Relaxed point defects in Hf2CN4 (P-3m1)

Each is one defect in a periodic cell, named by the atoms that it adds and removes. Nearby atoms may have rearranged, and its site needn't be the most stable one. Unless it was free, the lattice is the bulk crystal's, which may come from another functional.

One interstitial N atom (C9Hf18N37, charge +2, atomic moments summing to 0.8 μB), loosely relaxed in r2SCAN:
64
Lattice="5.2721 -3.0438 -8.0403 0 6.0877 -8.0403 5.2721 3.0438 8.0403" pbc="T T T"
N 5.053 3.148 -13.23
C 5.218 3.122 -12.012
N 5.361 3.086 -10.794
Hf 5.324 0.983 -9.357
Hf 3.645 4.019 -9.354
Hf 7.08 4.054 -9.339
N 5.238 -1.056 -8.908
N 3.573 1.981 -8.897
N 7.048 2.056 -8.871
N 1.886 4.958 -8.892
N 5.351 5.096 -8.874
N 8.95 5.055 -8.865
N 10.071 5.272 -8.039
N 5.326 0.95 -7.184
N 3.599 4.007 -7.181
N 7.09 4.098 -7.178
Hf 5.211 -1.087 -6.749
Hf 3.577 1.974 -6.729
Hf 7.046 2.028 -6.699
Hf 1.878 5.034 -6.724
Hf 5.293 5.088 -6.731
Hf 8.635 5.198 -6.416
N 3.465 0.067 -5.252
N 5.348 2.993 -5.253
N 1.578 3.204 -5.296
N 3.478 6.01 -5.274
N 7.142 0.017 -5.203
N 8.8 3.115 -5.225
N 6.938 6.087 -5.239
C 1.644 3.167 -4.062
C 3.513 6.075 -4.05
C 3.534 0.031 -4.022
C 7.196 -0.026 -3.978
C 5.268 3.04 -4.024
C 8.775 3.034 -3.996
C 7.009 6.053 -4.02
N 3.599 -0.013 -2.793
N 8.744 2.973 -2.772
N 1.708 3.128 -2.837
N 5.188 3.091 -2.797
N 7.084 6.023 -2.8
N 3.571 6.147 -2.821
N 7.251 -0.07 -2.743
Hf 5.457 7.037 -1.624
Hf 1.722 0.936 -1.298
Hf 5.196 1.043 -1.317
Hf 8.692 1.104 -1.324
Hf 3.512 4.075 -1.345
Hf 7.036 4.089 -1.311
N 3.431 2.041 -0.861
N 6.941 2.08 -0.865
N 5.278 5.146 -0.87
N 8.615 1.064 0.848
N 3.533 4.085 0.822
N 7.011 4.142 0.83
N 5.174 7.231 0.822
N 1.738 0.97 0.869
N 5.201 1.038 0.853
Hf 3.462 2.057 1.312
Hf 6.927 2.122 1.307
Hf 5.241 5.111 1.296
N 5.268 3.149 2.753
C 5.365 3.044 3.971
N 5.462 2.917 5.191

One interstitial N atom (C9Hf18N37, charge -2, atomic moments summing to 0.7 μB), loosely relaxed in r2SCAN:
64
Lattice="5.2721 -3.0438 -8.0403 0 6.0877 -8.0403 5.2721 3.0438 8.0403" pbc="T T T"
N 4.894 3.313 -13.132
C 5.683 3.04 -12.049
N 5.317 3.16 -10.784
Hf 5.284 1.037 -9.361
Hf 7.036 4.033 -9.375
Hf 3.595 4.061 -9.419
N 1.806 5.072 -8.97
N 5.271 -1.005 -8.895
N 3.527 2.031 -8.91
N 5.289 5.124 -8.872
N 8.804 5.092 -8.867
N 7.03 2.016 -8.834
N 5.27 1.015 -7.184
N 3.562 4.036 -7.209
N 7.036 4.073 -7.143
Hf 5.244 -1.021 -6.702
Hf 3.509 2.022 -6.743
Hf 7.039 2.039 -6.713
Hf 1.889 5.102 -6.656
Hf 5.258 5.141 -6.656
Hf 8.801 5.116 -6.696
N 3.462 0.041 -5.292
N 3.728 6.131 -5.281
N 7.043 6.158 -5.274
N 7.029 0.007 -5.241
N 1.818 2.807 -5.225
N 5.268 3.008 -5.223
N 8.807 3.037 -5.248
N 1.636 5.687 -4.512
C 3.525 0.048 -4.063
C 2.977 6.039 -4.135
C 7.041 0.036 -4.012
C 1.795 2.923 -4.006
C 5.257 3.06 -3.999
C 8.817 3.054 -4.021
C 7.034 6.098 -4.048
N 3.341 6.2 -2.86
N 3.583 0.06 -2.839
N 7.051 0.074 -2.786
N 1.769 3.029 -2.779
N 5.255 3.103 -2.769
N 8.823 3.067 -2.793
N 7.033 6.036 -2.822
Hf 5.264 7.15 -1.355
Hf 1.762 1.025 -1.291
Hf 5.275 1.038 -1.317
Hf 8.783 1.034 -1.319
Hf 3.502 4.094 -1.317
Hf 7.016 4.114 -1.335
N 7.034 2.08 -0.889
N 5.242 5.14 -0.853
N 3.513 2.045 -0.836
N 5.303 1.071 0.811
N 8.758 1.051 0.807
N 7.007 4.093 0.789
N 1.736 1.024 0.865
N 3.534 4.064 0.869
N 5.328 7.178 0.932
Hf 7.03 2.073 1.285
Hf 5.28 5.118 1.312
Hf 3.531 1.992 1.359
N 5.313 3.076 2.783
C 5.282 3.064 4.01
N 5.253 3.065 5.239

One interstitial C atom (C10Hf18N36, charge +4), loosely relaxed in r2SCAN:
64
Lattice="5.2721 -3.0438 -8.0403 0 6.0877 -8.0403 5.2721 3.0438 8.0403" pbc="T T T"
N 5.199 3.075 -13.171
C 5.164 3.099 -11.943
N 5.179 3.094 -10.715
Hf 3.509 4.06 -9.367
Hf 5.228 1.036 -9.325
Hf 6.99 4.089 -9.317
N 1.649 5.13 -9.122
N 5.31 -1.023 -8.872
N 7.012 2.039 -8.886
N 8.817 5.041 -8.88
N 3.474 2.072 -8.847
N 5.212 5.076 -8.843
C 1.151 5.421 -7.908
N 5.245 1.008 -7.175
N 7.027 4.079 -7.172
N 3.361 4.143 -7.083
Hf 5.214 -1.04 -6.69
Hf 3.492 2.009 -6.72
Hf 7 2.041 -6.745
Hf 5.278 5.095 -6.718
Hf 8.784 5.13 -6.697
Hf 1.98 4.929 -5.852
N 6.998 -0.309 -5.328
N 3.499 -0.017 -5.304
N 9.037 3.207 -5.322
N 7.037 6.098 -5.303
N 1.633 2.901 -5.206
N 5.21 3.08 -5.222
N 3.553 6.273 -5.21
C 7 -0.204 -4.089
C 3.514 0.019 -4.074
C 8.947 3.161 -4.083
C 7.01 6.074 -4.074
C 1.679 2.949 -3.972
C 5.193 3.091 -3.989
C 3.542 6.199 -3.977
N 7 -0.102 -2.865
N 8.857 3.112 -2.858
N 3.515 0.064 -2.842
N 1.752 3.051 -2.766
N 5.168 3.107 -2.753
N 3.5 6.075 -2.77
N 6.969 6.059 -2.841
Hf 1.736 1.121 -1.56
Hf 5.17 7.062 -1.573
Hf 8.785 1.014 -1.366
Hf 5.226 1.03 -1.344
Hf 3.499 4.068 -1.259
Hf 6.985 4.086 -1.346
N 7.017 2.033 -0.92
N 3.398 2.011 -0.797
N 5.226 5.184 -0.793
N 1.556 0.492 0.755
N 5.241 1.039 0.815
N 8.766 1.025 0.807
N 6.99 4.061 0.814
N 5.627 7.529 0.756
N 3.509 4.057 0.876
Hf 3.507 2.02 1.297
Hf 7.003 2.032 1.278
Hf 5.268 5.069 1.303
N 5.234 3.065 2.68
C 5.199 3.091 3.908
N 5.18 3.11 5.139

One interstitial C atom (C10Hf18N36, charge +3, atomic moments summing to 0.7 μB), loosely relaxed in r2SCAN:
64
Lattice="5.2721 -3.0438 -8.0403 0 6.0877 -8.0403 5.2721 3.0438 8.0403" pbc="T T T"
N 5.163 3.1 -13.189
C 5.162 3.101 -11.962
N 5.201 3.08 -10.733
Hf 3.528 4.049 -9.36
Hf 5.24 1.033 -9.335
Hf 6.996 4.08 -9.331
N 1.693 5.108 -9.089
N 5.274 -1.016 -8.885
N 7.016 2.036 -8.877
N 3.486 2.053 -8.858
N 5.232 5.077 -8.857
N 8.792 5.064 -8.893
C 1.164 5.412 -7.865
N 5.25 1.006 -7.179
N 7.034 4.072 -7.178
N 3.415 4.117 -7.104
Hf 5.207 -1.043 -6.71
Hf 3.493 2.009 -6.72
Hf 7.004 2.036 -6.746
Hf 5.286 5.091 -6.72
Hf 8.779 5.14 -6.715
Hf 1.984 4.931 -5.937
N 6.994 -0.302 -5.326
N 3.487 0 -5.299
N 9.031 3.209 -5.32
N 7.01 6.103 -5.298
N 1.681 2.875 -5.197
N 5.251 3.06 -5.221
N 3.604 6.252 -5.199
C 6.996 -0.192 -4.089
C 3.505 0.025 -4.069
C 8.936 3.159 -4.083
C 6.996 6.079 -4.069
C 1.704 2.961 -3.966
C 5.207 3.082 -3.99
C 3.548 6.17 -3.968
N 6.997 -0.083 -2.866
N 8.839 3.107 -2.86
N 3.513 0.055 -2.837
N 1.737 3.039 -2.75
N 5.158 3.108 -2.756
N 3.509 6.085 -2.752
N 6.973 6.06 -2.836
Hf 1.707 1.103 -1.527
Hf 5.178 7.092 -1.529
Hf 8.763 1.023 -1.366
Hf 5.215 1.033 -1.343
Hf 3.496 4.067 -1.265
Hf 6.98 4.096 -1.344
N 7 2.043 -0.922
N 3.393 2.008 -0.807
N 5.226 5.182 -0.802
N 1.544 0.561 0.752
N 5.228 1.037 0.811
N 8.739 1.04 0.806
N 6.989 4.071 0.808
N 5.556 7.506 0.756
N 3.522 4.053 0.886
Hf 3.474 1.994 1.292
Hf 6.981 2.047 1.276
Hf 5.281 5.107 1.298
N 5.255 3.058 2.703
C 5.216 3.081 3.928
N 5.188 3.101 5.161

N in place of one Hf atom (C9Hf17N37, charge +1), loosely relaxed in r2SCAN:
63
Lattice="5.2721 -3.0438 -8.0403 0 6.0877 -8.0403 5.2721 3.0438 8.0403" pbc="T T T"
N 5.258 2.495 -13.102
C 5.262 2.809 -11.929
N 5.269 3.093 -10.719
Hf 5.267 1.142 -9.263
Hf 3.483 4.084 -9.345
Hf 7.038 4.092 -9.345
N 5.264 -1.002 -8.858
N 3.421 2.046 -8.932
N 7.117 2.055 -8.925
N 1.729 5.13 -8.843
N 5.259 5.079 -8.823
N 8.798 5.133 -8.845
N 5.268 -1.624 -7.619
N 5.269 1.222 -7.231
N 3.467 4.075 -7.152
N 7.06 4.079 -7.152
Hf 3.495 2.011 -6.72
Hf 7.037 2.019 -6.715
Hf 5.261 5.042 -6.725
Hf 1.658 5.003 -6.64
Hf 8.868 5.006 -6.632
N 1.707 3.022 -5.27
N 8.816 3.018 -5.27
N 3.169 6.233 -5.311
N 7.343 6.259 -5.315
N 3.22 0.174 -5.193
N 7.329 0.164 -5.184
N 5.268 3.194 -5.144
C 3.341 6.265 -4.086
C 7.182 6.27 -4.087
C 3.376 0.078 -3.994
C 7.153 0.082 -3.987
C 1.736 2.989 -4.043
C 8.778 2.981 -4.043
C 5.268 3.036 -3.932
N 3.516 6.294 -2.874
N 7.011 6.282 -2.875
N 3.494 0.003 -2.756
N 1.772 2.949 -2.811
N 8.734 2.938 -2.813
N 7.023 0.027 -2.748
N 5.272 2.888 -2.699
Hf 1.78 0.97 -1.499
Hf 8.731 0.974 -1.489
Hf 5.263 7.099 -1.358
Hf 5.26 0.989 -1.252
Hf 3.515 3.982 -1.304
Hf 7.011 3.984 -1.305
N 5.261 5.053 -0.945
N 3.413 1.908 -0.746
N 7.105 1.907 -0.72
N 1.192 1.044 0.822
N 9.362 1.029 0.824
N 3.543 4.013 0.801
N 6.985 4.024 0.789
N 5.259 7.027 0.783
N 5.241 1.045 0.96
Hf 3.419 2.044 1.344
Hf 5.268 5.027 1.283
Hf 7.055 2.059 1.368
N 5.295 3.063 2.752
C 5.276 3.092 3.973
N 5.26 3.12 5.207

N in place of one Hf atom (C9Hf17N37, charge -1), loosely relaxed in r2SCAN:
63
Lattice="5.2721 -3.0438 -8.0403 0 6.0877 -8.0403 5.2721 3.0438 8.0403" pbc="T T T"
N 5.244 2.654 -13.194
C 5.266 2.869 -11.997
N 5.289 3.057 -10.768
Hf 3.488 4.049 -9.365
Hf 5.296 1.073 -9.257
Hf 6.999 4.07 -9.348
N 3.469 2.009 -8.931
N 7.09 2.052 -8.911
N 1.718 5.044 -8.932
N 8.754 5.114 -8.864
N 5.239 5.054 -8.839
N 5.162 -1.064 -8.744
N 4.814 -1.253 -7.411
N 5.274 1.209 -7.212
N 3.46 4.035 -7.18
N 7.041 4.076 -7.163
Hf 3.506 1.999 -6.71
Hf 7.042 2.017 -6.727
Hf 5.23 5.046 -6.73
Hf 1.719 5.087 -6.713
Hf 8.809 5.054 -6.697
N 8.79 3.093 -5.277
N 7.226 6.21 -5.313
N 3.179 0.177 -5.159
N 7.388 0.205 -5.171
N 1.64 2.982 -5.192
N 5.259 3.144 -5.218
N 3.567 6.056 -5.232
C 8.776 3.016 -4.054
C 7.151 6.158 -4.082
C 3.367 0.079 -3.961
C 7.155 0.074 -3.993
C 1.612 2.964 -3.965
C 5.291 3.073 -3.996
C 3.542 6.103 -4.008
N 7.067 6.104 -2.862
N 6.968 -0.032 -2.763
N 8.747 2.929 -2.826
N 5.327 3.003 -2.767
N 3.522 6.149 -2.778
N 3.534 -0.008 -2.733
N 1.593 2.95 -2.728
Hf 8.675 0.955 -1.524
Hf 5.265 0.989 -1.302
Hf 7.018 4.024 -1.334
Hf 3.547 4.07 -1.31
Hf 5.235 7.119 -1.339
Hf 1.796 1.01 -1.223
N 3.551 2.051 -0.869
N 5.302 5.095 -0.909
N 7.054 1.98 -0.809
N 8.977 1.122 0.692
N 1.891 0.933 0.822
N 6.994 4.038 0.793
N 3.563 4.079 0.8
N 5.228 7.086 0.79
N 5.288 1.013 0.881
Hf 3.499 2.034 1.321
Hf 5.287 5.078 1.282
Hf 7.015 2.067 1.357
N 5.328 3.026 2.772
C 5.257 3.057 3.995
N 5.169 3.081 5.223

N in place of one Hf atom (C9Hf17N37, charge -3), loosely relaxed in r2SCAN:
63
Lattice="5.2721 -3.0438 -8.0403 0 6.0877 -8.0403 5.2721 3.0438 8.0403" pbc="T T T"
N 5.296 2.595 -13.164
C 5.307 2.818 -11.972
N 5.324 3.019 -10.745
Hf 3.502 4.009 -9.356
Hf 7.07 4.114 -9.339
Hf 5.369 1.125 -9.213
N 3.492 1.963 -8.945
N 7.186 2.109 -8.911
N 1.771 5.038 -8.899
N 8.855 5.095 -8.933
N 5.165 -0.979 -8.828
N 5.245 4.995 -8.826
N 4.056 -0.776 -7.899
N 5.414 1.356 -7.18
N 7.115 4.163 -7.187
N 3.48 3.954 -7.15
Hf 3.537 1.888 -6.765
Hf 8.897 5.192 -6.779
Hf 7.179 2.116 -6.722
Hf 1.745 5.048 -6.69
Hf 5.253 5.011 -6.721
N 8.866 3.02 -5.283
N 7.178 6.218 -5.292
N 3.238 0.246 -5.166
N 1.634 2.959 -5.183
N 5.458 3.278 -5.163
N 3.491 5.988 -5.244
N 7.444 0.211 -5.141
C 8.694 2.955 -4.071
C 7.135 6.187 -4.065
C 3.439 0.06 -3.981
C 7.185 0.056 -3.968
C 1.62 2.993 -3.957
C 5.321 3.128 -3.963
C 3.549 6.053 -4.022
N 8.508 2.883 -2.862
N 3.62 -0.12 -2.769
N 6.961 -0.076 -2.752
N 3.612 6.117 -2.8
N 7.083 6.149 -2.839
N 1.621 3.036 -2.723
N 5.194 2.974 -2.746
Hf 8.682 1.026 -1.425
Hf 5.3 7.087 -1.352
Hf 5.167 0.93 -1.3
Hf 7.022 3.95 -1.317
Hf 3.568 4.037 -1.312
Hf 1.689 1.005 -1.122
N 5.323 5.062 -0.915
N 6.867 1.934 -0.842
N 3.46 2.01 -0.84
N 8.896 1.103 0.829
N 3.606 4.034 0.795
N 6.974 4.011 0.789
N 5.269 7.071 0.772
N 1.79 0.928 0.909
N 5.204 0.959 0.906
Hf 3.442 2.002 1.346
Hf 6.993 2.011 1.303
Hf 5.305 5.074 1.293
N 5.331 3.015 2.784
C 5.3 3.063 4.01
N 5.252 3.104 5.238

N in place of one Hf atom (C9Hf17N37, charge -2, atomic moments summing to 0.7 μB), loosely relaxed in r2SCAN:
63
Lattice="5.2721 -3.0438 -8.0403 0 6.0877 -8.0403 5.2721 3.0438 8.0403" pbc="T T T"
N 5.278 2.608 -13.175
C 5.297 2.839 -11.985
N 5.322 3.045 -10.759
Hf 3.5 4.035 -9.362
Hf 7.044 4.096 -9.359
Hf 5.357 1.14 -9.265
N 3.485 1.971 -8.958
N 7.19 2.091 -8.938
N 1.76 5.068 -8.911
N 8.825 5.074 -8.919
N 5.248 5.029 -8.83
N 5.053 -0.958 -8.744
N 4.2 -0.853 -7.605
N 5.392 1.343 -7.228
N 3.471 3.972 -7.165
N 7.083 4.128 -7.199
Hf 3.534 1.91 -6.763
Hf 7.153 2.082 -6.737
Hf 5.251 5.024 -6.727
Hf 1.743 5.078 -6.695
Hf 8.877 5.087 -6.736
N 8.84 3.07 -5.31
N 3.502 6.023 -5.271
N 7.176 6.188 -5.281
N 3.211 0.223 -5.17
N 7.415 0.233 -5.163
N 1.615 2.955 -5.16
N 5.39 3.231 -5.179
C 8.707 2.97 -4.093
C 7.121 6.172 -4.054
C 3.437 0.056 -3.984
C 7.192 0.072 -3.987
C 5.317 3.099 -3.97
C 3.559 6.083 -4.046
C 1.572 2.96 -3.936
N 8.563 2.864 -2.882
N 3.643 -0.104 -2.776
N 7.013 -0.067 -2.761
N 3.618 6.142 -2.824
N 7.061 6.15 -2.828
N 1.542 2.974 -2.697
N 5.25 2.967 -2.743
Hf 8.678 0.952 -1.464
Hf 5.291 7.09 -1.354
Hf 5.21 0.958 -1.303
Hf 3.579 4.034 -1.313
Hf 7.024 3.974 -1.334
Hf 1.674 1.028 -1.124
N 3.477 2 -0.854
N 5.325 5.069 -0.914
N 6.985 1.932 -0.822
N 8.927 1.026 0.826
N 3.61 4.033 0.791
N 6.974 4.016 0.777
N 5.285 7.072 0.772
N 1.785 0.964 0.896
N 5.254 0.994 0.887
Hf 3.466 2.007 1.332
Hf 7.047 2.025 1.328
Hf 5.312 5.067 1.294
N 5.338 3.026 2.806
C 5.286 3.094 4.028
N 5.22 3.153 5.259

N in place of one C atom (C8Hf18N37, charge +1), loosely relaxed in r2SCAN:
63
Lattice="5.2721 -3.0438 -8.0403 0 6.0877 -8.0403 5.2721 3.0438 8.0403" pbc="T T T"
N 5.259 3.033 -13.237
N 5.274 3.042 -12.061
N 5.288 3.052 -10.883
Hf 5.274 0.982 -9.334
Hf 3.488 4.077 -9.335
Hf 7.059 4.077 -9.333
N 5.274 -1.029 -8.875
N 3.531 2.035 -8.921
N 7.021 2.034 -8.917
N 1.749 5.076 -8.874
N 5.275 5.06 -8.917
N 8.8 5.077 -8.876
N 5.273 1.027 -7.203
N 3.526 4.052 -7.205
N 7.019 4.052 -7.202
Hf 5.273 -0.985 -6.744
Hf 3.519 2.027 -6.72
Hf 7.033 2.025 -6.717
Hf 1.788 5.051 -6.744
Hf 5.274 5.069 -6.718
Hf 8.759 5.052 -6.744
N 3.528 0.006 -5.252
N 7.007 0.011 -5.252
N 5.263 3.044 -5.255
N 1.768 3.056 -5.252
N 8.764 3.054 -5.252
N 3.509 6.069 -5.252
N 7.027 6.07 -5.252
C 3.514 -0.001 -4.021
C 7.034 0.002 -4.021
C 1.759 3.041 -4.022
C 5.27 3.041 -4.024
C 8.787 3.038 -4.021
C 3.519 6.086 -4.021
C 7.028 6.088 -4.021
N 3.505 -0.016 -2.791
N 7.057 -0.014 -2.791
N 1.745 3.034 -2.791
N 5.276 3.039 -2.793
N 8.814 3.029 -2.791
N 3.52 6.104 -2.79
N 7.038 6.106 -2.791
Hf 1.754 1.013 -1.319
Hf 5.271 1.017 -1.324
Hf 8.788 1.015 -1.32
Hf 3.515 4.059 -1.325
Hf 7.031 4.061 -1.326
Hf 5.273 7.105 -1.319
N 3.505 2.022 -0.845
N 7.04 2.024 -0.846
N 5.275 5.08 -0.846
N 5.272 1.005 0.842
N 3.507 4.062 0.841
N 7.041 4.064 0.84
N 1.743 1.005 0.882
N 8.799 1.006 0.879
N 5.271 7.115 0.88
Hf 3.517 2.026 1.321
Hf 7.03 2.027 1.319
Hf 5.275 5.066 1.319
N 5.271 3.045 2.791
C 5.277 3.043 4.021
N 5.283 3.04 5.253

Hf in place of one N atom (C9Hf19N35, charge +1), loosely relaxed in r2SCAN:
63
Lattice="5.2721 -3.0438 -8.0403 0 6.0877 -8.0403 5.2721 3.0438 8.0403" pbc="T T T"
Hf 5.471 1.26 -12.703
C 5.528 3.304 -12.184
N 5.113 3.574 -11.063
Hf 3.562 4.078 -9.449
Hf 7.024 4.065 -9.391
Hf 5.13 0.876 -9.341
N 6.889 2 -9.033
N 3.487 2.051 -8.986
N 5.259 -1.116 -8.873
N 1.771 5.04 -8.928
N 8.818 5.036 -8.879
N 5.308 5.123 -8.909
N 3.629 4.01 -7.272
N 5.207 0.954 -7.232
N 7.013 3.989 -7.223
Hf 1.957 5.079 -6.881
Hf 3.503 2.016 -6.764
Hf 5.237 -1.032 -6.711
Hf 6.933 1.999 -6.742
Hf 5.307 5.08 -6.737
Hf 8.702 5.084 -6.741
N 6.975 0.02 -5.255
N 3.554 5.998 -5.284
N 6.967 6.031 -5.3
N 3.473 0.024 -5.241
N 1.986 3.04 -5.234
N 5.292 2.956 -5.24
N 8.99 3.091 -5.013
C 3.539 6.046 -4.057
C 6.966 6.056 -4.07
C 7.035 0.021 -4.023
C 3.478 0.053 -4.013
C 1.979 2.908 -3.994
C 5.264 3.007 -4.011
C 9.142 3.207 -3.704
N 7.088 0 -2.797
N 3.477 0.085 -2.782
N 1.852 2.909 -2.779
N 5.221 3.065 -2.779
N 3.535 6.096 -2.826
N 6.953 6.09 -2.843
N 8.554 2.863 -2.603
Hf 7.003 4.03 -1.356
Hf 5.262 7.116 -1.408
Hf 1.751 0.998 -1.319
Hf 8.709 1.02 -1.329
Hf 5.22 1.053 -1.295
Hf 3.466 4.094 -1.32
N 6.966 2.012 -0.769
N 3.461 2.065 -0.808
N 5.226 5.14 -0.828
N 3.431 4.108 0.829
N 7.004 4.083 0.828
N 1.732 0.992 0.906
N 5.208 1.03 0.875
N 8.753 1.01 0.905
N 5.342 7.184 1.149
Hf 6.982 2.038 1.342
Hf 3.478 2.062 1.334
Hf 5.218 5.036 1.264
N 5.217 3.096 2.747
C 5.26 3.042 3.978
N 5.311 2.986 5.202

Hf in place of one N atom (C9Hf19N35, charge +3), loosely relaxed in r2SCAN:
63
Lattice="5.2721 -3.0438 -8.0403 0 6.0877 -8.0403 5.2721 3.0438 8.0403" pbc="T T T"
N 5.392 3.079 -13.188
C 5.459 2.687 -12.007
N 5.291 2.88 -10.763
Hf 5.317 1.029 -9.32
Hf 3.439 4.009 -9.261
Hf 7.023 4.023 -9.321
N 5.308 -0.997 -8.892
N 8.724 5.096 -8.911
N 3.538 1.999 -8.826
N 7.085 2.039 -8.848
N 1.75 5.1 -8.831
N 6.891 4.129 -7.257
N 3.577 4.097 -7.186
N 5.339 1.028 -7.132
Hf 5.309 -0.996 -6.806
Hf 3.545 2.026 -6.692
Hf 7.092 2.074 -6.701
Hf 1.773 5.094 -6.696
Hf 8.719 5.067 -6.745
Hf 5.239 5.05 -6.462
N 1.781 3.059 -5.253
N 3.604 0.084 -5.156
N 7.369 0.19 -5.188
N 5.267 3.06 -5.189
N 8.659 3.171 -5.243
N 3.519 6.096 -5.194
N 7.048 6.1 -5.21
C 6.997 -0.025 -4.068
C 3.281 0.357 -3.978
C 5.281 3.043 -3.958
C 1.784 3.061 -4.015
C 8.719 3.096 -4.013
C 3.517 6.1 -3.963
C 7.085 6.118 -3.975
Hf 4.77 -1.288 -3.703
N 6.519 -0.3 -2.927
N 8.779 3.023 -2.784
N 1.786 3.063 -2.786
N 3.374 0.115 -2.732
N 5.293 3.027 -2.73
N 3.51 6.105 -2.735
N 7.114 6.132 -2.748
Hf 1.796 1.048 -1.273
Hf 5.243 1.037 -1.282
Hf 8.851 1.047 -1.287
Hf 7.057 4.031 -1.297
Hf 3.577 4.096 -1.301
Hf 5.26 7.146 -1.304
N 7.032 1.958 -0.873
N 3.553 2.07 -0.805
N 5.351 5.12 -0.835
N 5.268 0.865 0.783
N 8.813 1.027 0.889
N 1.799 1.066 0.907
N 7.066 3.998 0.877
N 3.594 4.106 0.859
N 5.239 7.165 0.877
Hf 6.994 1.968 1.298
Hf 3.589 2.051 1.342
Hf 5.338 5.104 1.315
N 5.327 2.877 2.792
C 5.276 2.954 4.022
N 5.226 3.032 5.251

Hf in place of one N atom (C9Hf19N35, charge +5), loosely relaxed in r2SCAN:
63
Lattice="5.2721 -3.0438 -8.0403 0 6.0877 -8.0403 5.2721 3.0438 8.0403" pbc="T T T"
C 5.269 3.642 -12.601
Hf 5.267 0.747 -12.385
N 5.259 2.794 -11.766
Hf 3.43 4.101 -9.355
Hf 7.109 4.11 -9.354
Hf 5.279 0.968 -9.147
N 3.562 2.061 -8.984
N 6.993 2.073 -8.983
N 5.267 5.032 -9.037
N 5.276 -1.059 -8.792
N 1.595 5.009 -8.806
N 8.965 4.992 -8.787
N 3.528 4.047 -7.243
N 7.001 4.059 -7.248
N 5.277 1.03 -7.126
Hf 1.875 5.114 -6.769
Hf 5.265 5.074 -6.751
Hf 3.531 2.036 -6.701
Hf 7.016 2.048 -6.695
Hf 8.661 5.105 -6.745
Hf 5.276 -0.971 -6.598
N 3.526 6.02 -5.311
N 7.018 6.021 -5.299
N 3.463 0.073 -5.243
N 7.072 0.085 -5.232
N 5.261 3.078 -5.247
N 1.957 2.901 -5.119
N 8.54 2.981 -5.109
C 3.515 6.073 -4.088
C 7.038 6.073 -4.076
C 3.401 0.027 -4.009
C 7.157 0.02 -4.001
C 5.268 3.116 -4.016
C 2.026 2.843 -3.883
C 8.497 2.877 -3.875
N 3.512 6.13 -2.855
N 3.342 -0.014 -2.78
N 7.237 -0.045 -2.774
N 5.274 3.148 -2.779
N 7.062 6.121 -2.843
N 1.661 2.995 -2.72
N 8.89 2.969 -2.715
Hf 5.269 7.146 -1.727
Hf 1.732 0.989 -1.253
Hf 5.265 1.037 -1.331
Hf 8.822 0.98 -1.251
Hf 3.519 4.114 -1.328
Hf 7.027 4.104 -1.324
N 7.066 2.042 -0.861
N 3.483 2.06 -0.854
N 5.275 5.258 -0.851
N 5.272 1.017 0.816
N 3.503 4.117 0.793
N 7.045 4.101 0.784
N 1.746 1.02 0.943
N 8.802 1.009 0.941
Hf 5.282 5.033 1.165
Hf 3.521 2.064 1.305
Hf 7.031 2.058 1.303
N 5.276 7.217 1.76
N 5.265 3.163 2.72
C 5.272 3.121 3.949
N 5.278 3.082 5.183

Hf in place of one N atom (C9Hf19N35, charge -1), loosely relaxed in r2SCAN:
63
Lattice="5.2721 -3.0438 -8.0403 0 6.0877 -8.0403 5.2721 3.0438 8.0403" pbc="T T T"
Hf 5.284 1.432 -12.804
C 5.65 3.386 -12.043
N 5.128 3.634 -10.954
Hf 5.292 0.784 -9.453
Hf 3.564 4.044 -9.427
Hf 6.955 4.036 -9.406
N 3.596 1.996 -9.007
N 6.96 2.004 -8.998
N 8.744 5.04 -8.961
N 5.267 -1.184 -8.876
N 1.791 5.027 -8.938
N 5.267 5.136 -8.866
N 5.28 0.895 -7.246
N 3.597 3.97 -7.232
N 6.946 3.989 -7.249
Hf 1.907 5.036 -6.866
Hf 3.576 1.969 -6.756
Hf 8.63 5.093 -6.845
Hf 5.25 -1.101 -6.718
Hf 6.982 1.989 -6.747
Hf 5.269 5.081 -6.728
N 3.593 5.995 -5.273
N 6.971 6.028 -5.291
N 3.497 0.006 -5.25
N 7.048 0.012 -5.239
N 5.278 2.898 -5.243
N 1.69 3.155 -5.096
N 8.766 3.198 -5.113
C 7.011 6.032 -4.061
C 3.504 0.037 -4.019
C 7.023 0.041 -4.011
C 5.26 2.964 -4.014
C 3.585 6.014 -4.044
C 1.501 3.334 -3.761
C 9.026 3.289 -3.815
N 6.994 0.048 -2.783
N 3.511 0.059 -2.793
N 5.244 3.037 -2.786
N 3.595 6.046 -2.816
N 7.037 6.048 -2.834
N 1.944 2.78 -2.666
N 8.6 2.806 -2.682
Hf 1.815 1.024 -1.378
Hf 8.7 1.036 -1.374
Hf 3.471 4.043 -1.35
Hf 7.069 4.051 -1.354
Hf 5.251 1.046 -1.298
Hf 5.254 7.111 -1.33
N 3.525 2.033 -0.75
N 6.973 2.048 -0.782
N 5.273 5.112 -0.844
N 8.724 1.017 0.846
N 3.489 4.102 0.844
N 7.06 4.104 0.829
N 1.769 0.975 0.916
N 5.256 1.031 0.89
N 5.264 7.195 0.986
Hf 7 2.06 1.331
Hf 5.285 5.065 1.279
Hf 3.51 2.047 1.355
N 5.269 3.104 2.749
C 5.291 3.019 3.98
N 5.311 2.924 5.199
